Relaxed structures: Al0.5Ga0.5N/AlN on AlN(0001)

Each layer is strained to the substrate's lattice, and an alloy is one quasirandom cell.

A superlattice of the two layers (Al36Ga12N48), relaxed in r2SCAN:
96
Lattice="6.204 0 0 -3.102 5.3728 0 0 0 30.2583" pbc="T T T"
N 0.033 1.808 0.64
N 3.068 1.81 0.628
N 1.553 4.44 0.636
N -1.553 4.479 0.656
Al 0 3.584 1.246
Al 1.555 0.896 1.254
Ga 4.648 0.896 1.267
Al 3.102 3.579 1.251
N 3.102 3.542 3.146
N 0.002 3.585 3.134
N 1.589 0.914 3.151
N 4.618 0.913 3.217
Ga 0.009 1.793 3.811
Al 3.094 1.798 3.815
Ga -1.554 4.478 3.809
Ga 1.556 4.468 3.827
N 3.096 1.833 5.717
N 0.005 1.793 5.756
N -1.586 4.461 5.767
N 1.584 4.456 5.788
Ga 1.559 0.897 6.412
Ga 4.644 0.904 6.399
Ga -0.006 3.585 6.416
Al 3.107 3.575 6.398
N 3.142 3.559 8.298
N 1.553 0.894 8.379
N 4.652 0.936 8.362
N -0.036 3.563 8.369
Al 0.004 1.789 8.963
Al 3.1 1.798 8.953
Al -1.558 4.476 8.963
Ga 1.561 4.472 8.959
N 3.068 1.816 10.844
N 0.034 1.808 10.855
N 1.557 4.439 10.909
N -1.557 4.477 10.87
Al 1.555 0.896 11.471
Ga 4.65 0.904 11.492
Al -0.007 3.579 11.47
Al 3.11 3.576 11.491
N 1.587 0.915 13.372
N 4.62 0.917 13.442
N 3.106 3.539 13.385
N -0.003 3.58 13.357
Ga 0.01 1.793 14.049
Al 3.095 1.793 14.043
Ga -1.55 4.479 14.041
Ga 1.552 4.468 14.045
N 3.097 1.792 15.948
N 0.003 1.793 16.007
N -1.551 4.477 16.002
N 1.55 4.473 16.005
Al 1.556 0.898 16.578
Al 4.646 0.898 16.569
Al -0.001 3.582 16.588
Al 3.102 3.575 16.575
N 1.553 0.896 18.47
N 4.65 0.897 18.464
N -0.001 3.582 18.476
N 3.102 3.579 18.468
Al -0.001 1.79 19.063
Al 3.102 1.79 19.068
Al -1.552 4.477 19.066
Al 1.551 4.478 19.063
N -0.001 1.79 20.954
N 3.102 1.791 20.957
N -1.552 4.478 20.956
N 1.551 4.478 20.954
Al 0 3.582 21.549
Al 1.55 0.895 21.551
Al 4.653 0.895 21.551
Al 3.101 3.582 21.551
N 1.55 0.896 23.441
N 4.653 0.895 23.441
N 0 3.582 23.44
N 3.101 3.582 23.441
Al -0.001 1.791 24.037
Al 3.102 1.791 24.037
Al -1.551 4.477 24.036
Al 1.55 4.477 24.037
N -0.001 1.791 25.928
N 3.102 1.791 25.928
N -1.551 4.477 25.925
N 1.55 4.477 25.928
Al 1.55 0.894 26.522
Al 4.653 0.895 26.525
Al -0.001 3.582 26.524
Al 3.103 3.583 26.521
N 1.55 0.893 28.41
N 4.653 0.895 28.417
N -0.002 3.583 28.414
N 3.104 3.584 28.41
Al 0.002 1.791 29.008
Al 3.099 1.792 29.002
Al -1.552 4.478 29.015
Al 1.552 4.475 29.006
